Relaxed structures: Cmcm Pd3Te2(021) on Immm Li2PdO2(001)

2 cells of Pd3Te2(021) on 7 of Li2PdO2(001), with [100] along [010]; the film is strained by +2.7% and −3.7% in the plane and +1.1% along its normal. The learned potential PET-MAD placed the film on the substrate, for up to three pairs of terminations. DFT then relaxed up to 6 Å on each side of the interface, with the rest of the substrate held and the rest of the film rigid, and the same atoms of each slab alone.

The interface (70 Li, 70 O, 71 Pd and 24 Te atoms), relaxed in r2SCAN+rVV10:
235
Lattice="0 3.7321 0 -20.9191 0 0 0 0 50.4" pbc="T T F"
Li -19.431 1.86 6.57
Li -16.442 1.86 6.57
Li -13.454 1.86 6.57
Li -10.466 1.86 6.57
Li -7.477 1.86 6.57
Li -4.489 1.86 6.57
Li -1.5 1.86 6.57
O -19.427 3.725 6.701
O -16.439 3.725 6.701
O -13.45 3.725 6.701
O -10.462 3.725 6.701
O -7.473 3.725 6.701
O -4.485 3.725 6.701
O -1.496 3.725 6.701
Pd -17.931 3.728 8.055
Pd -14.943 3.728 8.055
Pd -11.954 3.728 8.055
Pd -8.966 3.728 8.055
Pd -5.977 3.728 8.055
Pd -2.989 3.728 8.055
Pd -0.001 3.728 8.055
O -19.426 3.729 9.456
O -16.437 3.729 9.456
O -13.449 3.729 9.456
O -10.46 3.729 9.456
O -7.472 3.729 9.456
O -4.484 3.729 9.456
O -1.495 3.729 9.456
Li -19.426 1.862 9.923
Li -16.438 1.862 9.923
Li -13.449 1.862 9.923
Li -10.461 1.862 9.923
Li -7.472 1.862 9.923
Li -4.484 1.862 9.923
Li -1.495 1.862 9.923
Li -20.917 3.729 10.806
Li -17.928 3.729 10.806
Li -14.94 3.729 10.806
Li -11.951 3.729 10.806
Li -8.963 3.729 10.806
Li -5.975 3.729 10.806
Li -2.986 3.729 10.806
O -17.931 1.863 11.261
O -14.942 1.863 11.261
O -11.954 1.863 11.261
O -8.965 1.863 11.261
O -5.977 1.863 11.261
O -2.988 1.863 11.261
O 0 1.863 11.261
Pd -19.425 1.866 12.642
Pd -16.436 1.866 12.642
Pd -13.448 1.866 12.642
Pd -10.46 1.866 12.642
Pd -7.471 1.866 12.642
Pd -4.483 1.866 12.642
Pd -1.494 1.866 12.642
O -17.931 1.866 14.029
O -14.942 1.866 14.029
O -11.954 1.866 14.029
O -8.965 1.866 14.029
O -5.977 1.866 14.029
O -2.988 1.866 14.029
O 0 1.866 14.029
Li -17.931 0 14.476
Li -14.942 0 14.476
Li -11.954 0 14.476
Li -8.965 0 14.476
Li -5.977 0 14.476
Li -2.988 0 14.476
Li 0 0 14.476
Li -19.425 1.866 15.389
Li -16.436 1.866 15.389
Li -13.448 1.866 15.389
Li -10.46 1.866 15.389
Li -7.471 1.866 15.389
Li -4.483 1.866 15.389
Li -1.494 1.866 15.389
O -19.425 0 15.835
O -16.436 0 15.835
O -13.448 0 15.835
O -10.46 0 15.835
O -7.471 0 15.835
O -4.483 0 15.835
O -1.494 0 15.835
Pd -17.931 0 17.222
Pd -14.942 0 17.222
Pd -11.954 0 17.222
Pd -8.965 0 17.222
Pd -5.977 0 17.222
Pd -2.988 0 17.222
Pd 0 0 17.222
O -19.425 0 18.609
O -16.436 0 18.609
O -13.448 0 18.609
O -10.46 0 18.609
O -7.471 0 18.609
O -4.483 0 18.609
O -1.494 0 18.609
Li -19.425 1.866 19.055
Li -16.436 1.866 19.055
Li -13.448 1.866 19.055
Li -10.46 1.866 19.055
Li -7.471 1.866 19.055
Li -4.483 1.866 19.055
Li -1.494 1.866 19.055
Li -17.931 0 19.968
Li -14.942 0 19.968
Li -11.954 0 19.968
Li -8.965 0 19.968
Li -5.977 0 19.968
Li -2.988 0 19.968
Li 0 0 19.968
O -17.931 1.866 20.415
O -14.942 1.866 20.415
O -11.954 1.866 20.415
O -8.965 1.866 20.415
O -5.977 1.866 20.415
O -2.988 1.866 20.415
O 0 1.866 20.415
Pd -19.425 1.866 21.802
Pd -16.436 1.866 21.802
Pd -13.448 1.866 21.802
Pd -10.46 1.866 21.802
Pd -7.471 1.866 21.802
Pd -4.483 1.866 21.802
Pd -1.494 1.866 21.802
O -17.932 1.837 23.196
O -2.985 1.839 23.182
O 0.001 1.825 23.189
O -14.942 1.882 23.19
O -11.958 1.912 23.18
O -8.971 1.896 23.181
O -5.972 1.871 23.178
Li -14.926 0.018 23.648
Li -8.971 0.033 23.62
Li -5.97 0.006 23.619
Li -11.957 0.051 23.64
Li -2.99 3.702 23.638
Li -17.931 3.699 23.654
Li -0.015 3.686 23.653
Li -19.436 1.809 24.535
Li -16.427 1.841 24.533
Li -1.511 1.806 24.534
Li -13.432 1.937 24.54
Li -10.471 1.922 24.526
Li -7.468 1.896 24.491
Li -4.479 1.85 24.53
O -7.468 0.033 24.935
O -13.432 0.088 25.009
O -10.499 0.056 24.976
O -19.448 3.67 25.034
O -16.425 3.697 25.016
O -4.464 3.716 24.967
O -1.497 3.665 25.007
Pd -5.971 0.029 26.345
Pd -8.974 0.124 26.331
Pd -14.925 0.06 26.407
Pd -11.941 0.18 26.409
Pd -17.924 3.609 26.415
Pd -3.015 3.628 26.392
Pd -0.023 3.563 26.418
O -7.481 0.157 27.645
Li -7.505 2.001 27.634
O -10.412 0.252 27.743
O -16.402 3.617 27.731
O -4.5 3.67 27.744
O -13.42 0.3 27.81
O -19.461 3.479 27.773
O -1.556 3.471 27.788
Li -19.394 1.619 27.921
Li -1.491 1.602 27.926
Li -16.369 1.759 27.978
Li -13.486 2.176 28.001
Li -10.483 2.118 28.099
Li -4.572 1.799 28.196
Pd -12.636 0.64 29.977
Pd -2.084 3.22 29.974
Te -7.258 2.649 30.237
Pd -9.284 0.713 30.318
Te -17.791 1.262 30.252
Pd -19.789 3.162 30.28
Pd -15.244 1.076 31.039
Pd -4.733 2.985 31.022
Te -0.683 1.342 31.249
Te -11.148 2.5 31.17
Pd -17.624 3.07 32.141
Pd -7.144 0.859 32.155
Pd -2.443 3.024 32.731
Pd -12.953 1.043 32.787
Te -4.425 1.119 32.825
Te -14.894 2.935 32.831
Pd -20.439 3.088 33.03
Pd -9.962 0.869 33.06
Te -18.542 1.151 33.996
Te -8.085 2.777 33.983
Pd -6.185 0.992 34.888
Pd -16.647 2.972 34.88
Te -11.585 1.083 35.115
Te -1.125 2.949 35.115
Pd -3.092 1.086 35.186
Pd -13.552 2.952 35.186
Pd -8.932 1.039 35.949
Pd -19.392 2.905 35.949
Te -15.302 1.056 36.483
Te -4.842 2.922 36.483
Pd -0.748 1.075 37.013
Pd -11.207 2.941 37.013
Pd -6.59 1.026 37.784
Pd -17.05 2.892 37.784
Te -19.017 1.029 37.853
Te -8.558 2.895 37.853
Pd -3.502 1.053 38.074
Pd -13.961 2.919 38.074
Te -12.139 1.057 39.008
Te -1.68 2.923 39.008
Pd -20.732 1.048 39.828
Pd -10.272 2.914 39.828
Pd -17.632 1.048 40.148
Te -5.21 1.049 40.149
Te -15.669 2.915 40.149
Pd -7.172 2.914 40.148
Pd -2.622 1.057 40.919
Pd -13.081 2.923 40.919
Te -9.025 1.047 41.686
Te -19.485 2.913 41.686
Pd -15.341 1.05 42.049
Pd -4.881 2.916 42.049
Pd -0.371 1.05 42.538
Pd -10.831 2.916 42.538
Pd -18.005 1.046 42.963
Te -12.698 1.051 42.988
Pd -7.545 2.912 42.963
Te -2.238 2.917 42.988
Te -5.87 1.05 43.887
Te -16.329 2.916 43.887

The strained slab of Cmcm Pd3Te2(021) alone (36 Pd and 24 Te atoms), relaxed in r2SCAN+rVV10:
60
Lattice="0 3.7321 0 -20.9191 0 0 0 0 28" pbc="T T F"
Te -17.84 1.06 7.043
Te -7.381 2.926 7.043
Pd -12.62 1.064 7.323
Pd -2.161 2.93 7.323
Pd -9.318 1.062 7.4
Pd -19.778 2.928 7.4
Pd -15.421 1.061 8.191
Pd -4.962 2.927 8.191
Te -0.623 1.063 8.273
Te -11.083 2.929 8.272
Pd -7.158 1.056 9.125
Pd -17.617 2.922 9.125
Te -4.513 1.062 9.932
Te -14.973 2.928 9.932
Pd -13.093 1.065 9.995
Pd -2.633 2.931 9.995
Pd -10.005 1.06 10.134
Pd -20.464 2.926 10.134
Te -18.57 1.052 10.999
Te -8.111 2.918 10.999
Pd -6.255 1.051 11.96
Pd -16.714 2.917 11.96
Te -11.62 1.079 12.199
Te -1.16 2.945 12.199
Pd -3.127 1.083 12.269
Pd -13.587 2.949 12.269
Pd -8.967 1.035 13.033
Pd -19.426 2.901 13.033
Te -15.337 1.052 13.567
Te -4.877 2.918 13.567
Pd -0.783 1.072 14.097
Pd -11.242 2.938 14.097
Te -19.052 1.025 14.936
Pd -6.625 1.022 14.867
Pd -17.085 2.889 14.867
Te -8.593 2.891 14.936
Pd -3.537 1.049 15.158
Pd -13.996 2.915 15.158
Te -12.174 1.053 16.092
Te -1.715 2.919 16.092
Pd -20.767 1.045 16.911
Pd -10.307 2.911 16.911
Pd -17.667 1.044 17.231
Te -5.245 1.045 17.233
Te -15.704 2.911 17.233
Pd -7.207 2.91 17.231
Pd -2.657 1.053 18.003
Pd -13.116 2.92 18.003
Te -9.06 1.043 18.77
Te -19.52 2.909 18.77
Pd -15.376 1.046 19.133
Pd -4.916 2.913 19.133
Pd -0.406 1.046 19.621
Pd -10.866 2.912 19.621
Pd -18.04 1.043 20.046
Pd -7.58 2.909 20.046
Te -12.733 1.048 20.072
Te -2.273 2.914 20.072
Te -5.904 1.047 20.971
Te -16.364 2.913 20.971

The interface (70 Li, 70 O, 71 Pd and 24 Te atoms), relaxed in r2SCAN+rVV10:
235
Lattice="0 3.7321 0 -20.9191 0 0 0 0 51.2" pbc="T T F"
Li -19.431 1.86 6.847
Li -16.442 1.86 6.847
Li -13.454 1.86 6.847
Li -10.466 1.86 6.847
Li -7.477 1.86 6.847
Li -4.489 1.86 6.847
Li -1.5 1.86 6.847
O -19.427 3.725 6.978
O -16.439 3.725 6.978
O -13.45 3.725 6.978
O -10.462 3.725 6.978
O -7.473 3.725 6.978
O -4.485 3.725 6.978
O -1.496 3.725 6.978
Pd -17.931 3.728 8.332
Pd -14.943 3.728 8.332
Pd -11.954 3.728 8.332
Pd -8.966 3.728 8.332
Pd -5.977 3.728 8.332
Pd -2.989 3.728 8.332
Pd -0.001 3.728 8.332
O -19.426 3.729 9.733
O -16.437 3.729 9.733
O -13.449 3.729 9.733
O -10.46 3.729 9.733
O -7.472 3.729 9.733
O -4.484 3.729 9.733
O -1.495 3.729 9.733
Li -19.426 1.862 10.2
Li -16.438 1.862 10.2
Li -13.449 1.862 10.2
Li -10.461 1.862 10.2
Li -7.472 1.862 10.2
Li -4.484 1.862 10.2
Li -1.495 1.862 10.2
Li -20.917 3.729 11.083
Li -17.928 3.729 11.083
Li -14.94 3.729 11.083
Li -11.951 3.729 11.083
Li -8.963 3.729 11.083
Li -5.975 3.729 11.083
Li -2.986 3.729 11.083
O -17.931 1.863 11.538
O -14.942 1.863 11.538
O -11.954 1.863 11.538
O -8.965 1.863 11.538
O -5.977 1.863 11.538
O -2.988 1.863 11.538
O 0 1.863 11.538
Pd -19.425 1.866 12.919
Pd -16.436 1.866 12.919
Pd -13.448 1.866 12.919
Pd -10.46 1.866 12.919
Pd -7.471 1.866 12.919
Pd -4.483 1.866 12.919
Pd -1.494 1.866 12.919
O -17.931 1.866 14.306
O -14.942 1.866 14.306
O -11.954 1.866 14.306
O -8.965 1.866 14.306
O -5.977 1.866 14.306
O -2.988 1.866 14.306
O 0 1.866 14.306
Li -17.931 0 14.753
Li -14.942 0 14.753
Li -11.954 0 14.753
Li -8.965 0 14.753
Li -5.977 0 14.753
Li -2.988 0 14.753
Li 0 0 14.753
Li -19.425 1.866 15.666
Li -16.436 1.866 15.666
Li -13.448 1.866 15.666
Li -10.46 1.866 15.666
Li -7.471 1.866 15.666
Li -4.483 1.866 15.666
Li -1.494 1.866 15.666
O -19.425 0 16.112
O -16.436 0 16.112
O -13.448 0 16.112
O -10.46 0 16.112
O -7.471 0 16.112
O -4.483 0 16.112
O -1.494 0 16.112
Pd -17.931 0 17.499
Pd -14.942 0 17.499
Pd -11.954 0 17.499
Pd -8.965 0 17.499
Pd -5.977 0 17.499
Pd -2.988 0 17.499
Pd 0 0 17.499
O -19.425 0 18.886
O -16.436 0 18.886
O -13.448 0 18.886
O -10.46 0 18.886
O -7.471 0 18.886
O -4.483 0 18.886
O -1.494 0 18.886
Li -19.425 1.866 19.332
Li -16.436 1.866 19.332
Li -13.448 1.866 19.332
Li -10.46 1.866 19.332
Li -7.471 1.866 19.332
Li -4.483 1.866 19.332
Li -1.494 1.866 19.332
Li -17.931 0 20.245
Li -14.942 0 20.245
Li -11.954 0 20.245
Li -8.965 0 20.245
Li -5.977 0 20.245
Li -2.988 0 20.245
Li 0 0 20.245
O -17.931 1.866 20.692
O -14.942 1.866 20.692
O -11.954 1.866 20.692
O -8.965 1.866 20.692
O -5.977 1.866 20.692
O -2.988 1.866 20.692
O 0 1.866 20.692
Pd -19.425 1.866 22.078
Pd -16.436 1.866 22.078
Pd -13.448 1.866 22.078
Pd -10.46 1.866 22.078
Pd -7.471 1.866 22.078
Pd -4.483 1.866 22.078
Pd -1.494 1.866 22.078
O -17.927 1.869 23.461
O -14.939 1.869 23.464
O -11.954 1.869 23.466
O -8.967 1.868 23.465
O -5.977 1.868 23.462
O -2.991 1.868 23.458
O -0.002 1.869 23.459
Li -17.916 0.004 23.924
Li -14.935 0.003 23.943
Li -11.968 0.003 23.941
Li -8.975 0.003 23.922
Li -5.973 0.002 23.914
Li -2.985 0.002 23.912
Li -0.002 0.003 23.912
Li -19.419 1.871 24.788
Li -16.424 1.871 24.826
Li -13.451 1.87 24.841
Li -10.474 1.87 24.82
Li -7.471 1.869 24.792
Li -4.473 1.869 24.808
Li -1.502 1.868 24.805
O -19.419 0.005 25.25
O -1.512 0.002 25.248
O -16.419 0.004 25.284
O -13.444 0.004 25.301
O -10.468 0.005 25.287
O -7.468 0.002 25.273
O -4.482 0.003 25.259
Pd -0.012 0.01 26.635
Pd -17.927 0.013 26.663
Pd -14.939 0.011 26.707
Pd -11.956 0.01 26.709
Pd -8.976 0.008 26.669
Pd -5.952 0.006 26.662
Pd -2.991 0.006 26.666
O -19.449 0.022 27.976
O -16.447 0.019 28.043
O -10.442 0.016 28.047
O -7.459 0.007 27.998
O -4.476 0.01 28.041
O -1.494 0.009 28.008
Li -19.459 1.886 28.03
O -13.449 0.016 28.078
Li -7.403 1.875 28.07
Li -16.459 1.884 28.346
Li -1.477 1.875 28.282
Li -13.45 1.881 28.369
Li -10.493 1.882 28.385
Li -4.457 1.876 28.421
Te -8.091 0.073 30.546
Te -18.478 1.929 30.568
Te -1.192 0.071 31.311
Te -11.7 1.927 31.26
Pd -16.755 0.064 31.362
Pd -6.398 1.937 31.376
Pd -13.55 0.062 31.617
Pd -3.058 1.938 31.639
Pd -19.488 0.066 32.313
Pd -9.137 1.935 32.333
Te -4.85 0.073 32.603
Te -15.286 1.928 32.662
Pd -11.264 0.061 33.304
Pd -0.78 1.928 33.328
Pd -17.191 0.07 34.189
Te -8.646 0.07 34.193
Te -19.105 1.932 34.204
Pd -6.739 1.939 34.185
Pd -13.996 0.062 34.433
Pd -3.564 1.93 34.423
Te -1.694 0.057 35.28
Te -12.141 1.923 35.273
Pd -10.305 0.057 36.223
Pd -20.765 1.923 36.223
Te -15.709 0.086 36.447
Te -5.249 1.952 36.447
Pd -7.216 0.09 36.517
Pd -17.676 1.956 36.517
Pd -13.056 0.042 37.281
Pd -2.596 1.908 37.281
Te -19.426 0.059 37.815
Te -8.966 1.925 37.815
Pd -4.872 0.079 38.345
Pd -15.331 1.945 38.345
Pd -10.714 0.029 39.115
Pd -0.254 1.895 39.115
Te -2.222 0.032 39.184
Te -12.682 1.898 39.184
Pd -7.626 0.056 39.406
Pd -18.085 1.922 39.406
Te -16.229 0.058 40.361
Te -5.769 1.924 40.361
Pd -3.875 0.045 41.224
Pd -14.334 1.911 41.224
Pd -0.817 0.048 41.413
Pd -11.276 1.914 41.413
Te -9.36 0.051 41.485
Te -19.82 1.917 41.485
Pd -6.726 0.056 42.214
Pd -17.186 1.922 42.214
Te -13.132 0.037 43.11
Te -2.673 1.903 43.11
Pd -19.32 0.053 43.199
Pd -8.861 1.919 43.199
Pd -4.528 0.04 43.915
Pd -14.988 1.906 43.915
Pd -1.097 0.036 44.091
Pd -11.556 1.902 44.091
Te -16.876 0.044 44.355
Te -6.417 1.91 44.355

The strained slab of Cmcm Pd3Te2(021) alone (36 Pd and 24 Te atoms), relaxed in r2SCAN+rVV10:
60
Lattice="0 3.7321 0 -20.9191 0 0 0 0 28" pbc="T T F"
Te -8.046 0.068 7.059
Te -18.506 1.934 7.059
Te -1.258 0.066 7.946
Te -11.717 1.932 7.946
Pd -16.854 0.067 8.009
Pd -6.394 1.933 8.009
Pd -13.566 0.067 8.322
Pd -3.106 1.933 8.322
Pd -19.555 0.067 8.868
Pd -9.096 1.933 8.868
Te -4.907 0.068 9.281
Te -15.367 1.934 9.281
Pd -11.284 0.061 9.95
Pd -0.825 1.927 9.95
Pd -17.27 0.071 10.822
Te -8.712 0.068 10.785
Te -19.172 1.934 10.785
Pd -6.81 1.937 10.822
Pd -14.077 0.062 11.07
Pd -3.618 1.928 11.07
Te -1.743 0.056 11.911
Te -12.203 1.922 11.911
Pd -10.376 0.056 12.844
Pd -20.836 1.923 12.844
Te -15.78 0.086 13.067
Pd -7.287 0.089 13.138
Pd -17.747 1.955 13.138
Te -5.32 1.952 13.067
Pd -13.127 0.042 13.901
Pd -2.667 1.908 13.901
Te -19.497 0.059 14.435
Te -9.037 1.925 14.435
Pd -4.943 0.078 14.965
Pd -15.402 1.944 14.965
Pd -10.785 0.029 15.736
Pd -0.325 1.895 15.736
Te -2.293 0.032 15.805
Te -12.752 1.898 15.805
Pd -7.697 0.056 16.026
Pd -18.156 1.922 16.026
Te -16.3 0.058 16.981
Te -5.84 1.924 16.981
Pd -3.946 0.045 17.844
Pd -14.405 1.911 17.844
Pd -0.887 0.047 18.034
Pd -11.347 1.913 18.034
Te -9.431 0.051 18.106
Te -19.891 1.917 18.106
Pd -6.797 0.056 18.835
Pd -17.257 1.922 18.835
Te -13.203 0.036 19.73
Te -2.744 1.903 19.73
Pd -19.391 0.053 19.82
Pd -8.931 1.919 19.82
Pd -4.599 0.04 20.535
Pd -15.059 1.906 20.535
Pd -1.168 0.035 20.711
Pd -11.627 1.901 20.711
Te -16.947 0.043 20.975
Te -6.488 1.909 20.975

The interface (70 Li, 70 O, 71 Pd and 24 Te atoms), relaxed in r2SCAN+rVV10:
235
Lattice="0 3.7321 0 -20.9191 0 0 0 0 51.2" pbc="T T F"
Li -19.431 1.86 6.592
Li -16.442 1.86 6.592
Li -13.454 1.86 6.592
Li -10.466 1.86 6.592
Li -7.477 1.86 6.592
Li -4.489 1.86 6.592
Li -1.5 1.86 6.592
O -19.427 3.725 6.723
O -16.439 3.725 6.723
O -13.45 3.725 6.723
O -10.462 3.725 6.723
O -7.473 3.725 6.723
O -4.485 3.725 6.723
O -1.496 3.725 6.723
Pd -17.931 3.728 8.076
Pd -14.943 3.728 8.076
Pd -11.954 3.728 8.076
Pd -8.966 3.728 8.076
Pd -5.977 3.728 8.076
Pd -2.989 3.728 8.076
Pd -0.001 3.728 8.076
O -19.426 3.729 9.477
O -16.437 3.729 9.477
O -13.449 3.729 9.477
O -10.46 3.729 9.477
O -7.472 3.729 9.477
O -4.484 3.729 9.477
O -1.495 3.729 9.477
Li -19.426 1.862 9.945
Li -16.438 1.862 9.945
Li -13.449 1.862 9.945
Li -10.461 1.862 9.945
Li -7.472 1.862 9.945
Li -4.484 1.862 9.945
Li -1.495 1.862 9.945
Li -20.917 3.729 10.828
Li -17.928 3.729 10.828
Li -14.94 3.729 10.828
Li -11.951 3.729 10.828
Li -8.963 3.729 10.828
Li -5.975 3.729 10.828
Li -2.986 3.729 10.828
O -17.931 1.863 11.282
O -14.942 1.863 11.282
O -11.954 1.863 11.282
O -8.965 1.863 11.282
O -5.977 1.863 11.282
O -2.988 1.863 11.282
O 0 1.863 11.282
Pd -19.425 1.866 12.664
Pd -16.436 1.866 12.664
Pd -13.448 1.866 12.664
Pd -10.46 1.866 12.664
Pd -7.471 1.866 12.664
Pd -4.483 1.866 12.664
Pd -1.494 1.866 12.664
O -17.931 1.866 14.051
O -14.942 1.866 14.051
O -11.954 1.866 14.051
O -8.965 1.866 14.051
O -5.977 1.866 14.051
O -2.988 1.866 14.051
O 0 1.866 14.051
Li -17.931 0 14.497
Li -14.942 0 14.497
Li -11.954 0 14.497
Li -8.965 0 14.497
Li -5.977 0 14.497
Li -2.988 0 14.497
Li 0 0 14.497
Li -19.425 1.866 15.41
Li -16.436 1.866 15.41
Li -13.448 1.866 15.41
Li -10.46 1.866 15.41
Li -7.471 1.866 15.41
Li -4.483 1.866 15.41
Li -1.494 1.866 15.41
O -19.425 0 15.856
O -16.436 0 15.856
O -13.448 0 15.856
O -10.46 0 15.856
O -7.471 0 15.856
O -4.483 0 15.856
O -1.494 0 15.856
Pd -17.931 0 17.243
Pd -14.942 0 17.243
Pd -11.954 0 17.243
Pd -8.965 0 17.243
Pd -5.977 0 17.243
Pd -2.988 0 17.243
Pd 0 0 17.243
O -19.425 0 18.63
O -16.436 0 18.63
O -13.448 0 18.63
O -10.46 0 18.63
O -7.471 0 18.63
O -4.483 0 18.63
O -1.494 0 18.63
Li -19.425 1.866 19.076
Li -16.436 1.866 19.076
Li -13.448 1.866 19.076
Li -10.46 1.866 19.076
Li -7.471 1.866 19.076
Li -4.483 1.866 19.076
Li -1.494 1.866 19.076
Li -17.931 0 19.99
Li -14.942 0 19.99
Li -11.954 0 19.99
Li -8.965 0 19.99
Li -5.977 0 19.99
Li -2.988 0 19.99
Li 0 0 19.99
O -17.931 1.866 20.436
O -14.942 1.866 20.436
O -11.954 1.866 20.436
O -8.965 1.866 20.436
O -5.977 1.866 20.436
O -2.988 1.866 20.436
O 0 1.866 20.436
Pd -19.425 1.866 21.823
Pd -16.436 1.866 21.823
Pd -13.448 1.866 21.823
Pd -10.46 1.866 21.823
Pd -7.471 1.866 21.823
Pd -4.483 1.866 21.823
Pd -1.494 1.866 21.823
O -17.933 1.869 23.205
O -14.944 1.866 23.197
O -11.955 1.864 23.2
O -8.96 1.864 23.202
O -5.972 1.867 23.208
O -2.988 1.87 23.21
O -0.005 1.871 23.209
Li -14.951 0.001 23.648
Li -11.962 3.73 23.64
Li -8.95 3.73 23.649
Li -17.921 0.004 23.657
Li -5.963 0.001 23.678
Li -2.995 0.004 23.688
Li -0.015 0.005 23.673
Li -19.428 1.872 24.533
Li -13.465 1.864 24.54
Li -10.456 1.862 24.519
Li -16.426 1.869 24.553
Li -7.453 1.866 24.558
Li -4.482 1.87 24.584
Li -1.508 1.873 24.567
O -19.445 0.007 25.011
O -16.43 0.003 24.983
O -7.447 0 25.007
O -4.466 0.004 25.041
O -13.472 3.731 24.972
O -10.453 3.727 24.973
O -1.509 0.008 25.054
Pd -20.916 0.017 26.431
Pd -17.913 0.011 26.386
Pd -14.947 3.729 26.395
Pd -11.978 3.716 26.351
Pd -8.951 3.718 26.375
Pd -5.971 3.731 26.439
Pd -3.005 0.012 26.464
O -19.388 0.023 27.73
O -13.445 3.713 27.738
O -10.479 3.695 27.671
O -16.434 0.007 27.764
O -4.495 0.009 27.82
O -1.501 0.027 27.83
Li -10.545 1.835 27.782
Li -19.33 1.888 27.772
O -7.483 3.717 27.773
Li -1.477 1.893 27.954
Li -13.468 1.847 28.076
Li -16.435 1.873 28.104
Li -7.49 1.851 28.085
Li -4.461 1.875 28.189
Te -9.908 0.11 30.217
Te -20.431 1.923 30.225
Pd -1.45 0.056 30.279
Pd -11.765 1.974 30.561
Te -13.623 0.105 31.347
Pd -7.518 0.069 31.281
Pd -18.043 1.933 31.35
Te -3.279 1.924 31.252
Pd -20.172 0.061 32.138
Pd -9.555 1.939 32.268
Pd -4.965 0.063 32.669
Pd -15.449 1.937 32.74
Te -6.859 1.933 32.936
Te -17.349 0.069 32.966
Pd -2.069 0.064 32.969
Pd -12.476 1.953 33.177
Te -10.576 0.079 34.04
Te -0.189 1.927 33.998
Pd -19.184 0.067 34.936
Pd -8.673 1.944 34.979
Te -3.631 0.081 35.131
Te -14.136 1.953 35.184
Pd -16.023 0.082 35.319
Pd -5.543 1.945 35.298
Pd -0.991 0.058 35.99
Pd -11.45 1.924 35.99
Te -7.361 0.075 36.524
Te -17.821 1.941 36.524
Pd -13.726 0.095 37.055
Pd -3.267 1.961 37.055
Pd -19.568 0.045 37.825
Pd -9.109 1.911 37.825
Te -11.076 0.048 37.894
Te -0.617 1.914 37.894
Pd -16.48 0.072 38.116
Pd -6.021 1.938 38.116
Te -4.158 0.075 39.032
Te -14.618 1.941 39.032
Pd -12.77 0.065 39.876
Pd -2.311 1.931 39.876
Te -18.17 0.069 40.196
Pd -9.691 0.067 40.17
Pd -20.151 1.933 40.17
Te -7.71 1.935 40.196
Pd -15.561 0.074 40.968
Pd -5.101 1.94 40.968
Te -1.044 0.064 41.669
Te -11.503 1.93 41.669
Pd -7.461 0.073 42.04
Pd -17.92 1.939 42.04
Pd -13.254 0.068 42.605
Pd -2.795 1.934 42.605
Pd -10.093 0.059 42.993
Te -4.66 0.07 43.005
Pd -20.552 1.925 42.993
Te -15.119 1.936 43.005
Te -18.897 0.057 44.134
Te -8.438 1.923 44.134
Pd -6.659 0.051 44.656
Pd -17.118 1.917 44.656

The strained slab of Cmcm Pd3Te2(021) alone (36 Pd and 24 Te atoms), relaxed in r2SCAN+rVV10:
60
Lattice="0 3.7321 0 -20.9191 0 0 0 0 28" pbc="T T F"
Te -9.994 0.067 6.76
Te -20.453 1.933 6.759
Pd -1.371 0.067 7.249
Pd -11.832 1.933 7.248
Te -13.654 0.067 8.139
Pd -7.7 0.067 8.111
Pd -18.159 1.933 8.11
Te -3.193 1.933 8.139
Pd -20.128 0.067 8.929
Pd -9.67 1.933 8.929
Pd -5.016 0.067 9.507
Pd -15.475 1.933 9.507
Te -17.375 0.067 9.689
Te -6.915 1.934 9.689
Pd -2.051 0.069 9.904
Pd -12.511 1.936 9.903
Te -10.613 0.065 10.741
Te -0.153 1.931 10.741
Pd -19.192 0.069 11.692
Pd -8.733 1.935 11.692
Te -3.705 0.083 11.936
Te -14.164 1.95 11.936
Pd -16.067 0.08 12.052
Pd -5.607 1.946 12.052
Pd -1.041 0.057 12.741
Pd -11.5 1.923 12.741
Te -7.411 0.074 13.275
Te -17.87 1.94 13.275
Pd -13.776 0.093 13.805
Pd -3.316 1.959 13.805
Pd -19.618 0.044 14.575
Te -11.126 0.047 14.644
Pd -9.159 1.91 14.575
Te -0.667 1.913 14.644
Pd -16.53 0.071 14.866
Pd -6.07 1.937 14.866
Te -4.208 0.073 15.782
Te -14.668 1.939 15.782
Pd -12.82 0.063 16.627
Pd -2.36 1.929 16.627
Te -18.22 0.068 16.947
Pd -9.741 0.066 16.92
Pd -20.2 1.932 16.92
Te -7.76 1.934 16.947
Pd -15.611 0.073 17.719
Pd -5.151 1.939 17.719
Te -1.094 0.063 18.419
Te -11.553 1.929 18.419
Pd -7.51 0.072 18.791
Pd -17.97 1.938 18.791
Pd -13.304 0.067 19.355
Pd -2.845 1.933 19.355
Pd -10.143 0.057 19.744
Pd -20.602 1.923 19.744
Te -4.709 0.068 19.756
Te -15.169 1.935 19.756
Te -18.947 0.056 20.885
Te -8.487 1.922 20.885
Pd -6.709 0.049 21.406
Pd -17.168 1.915 21.406
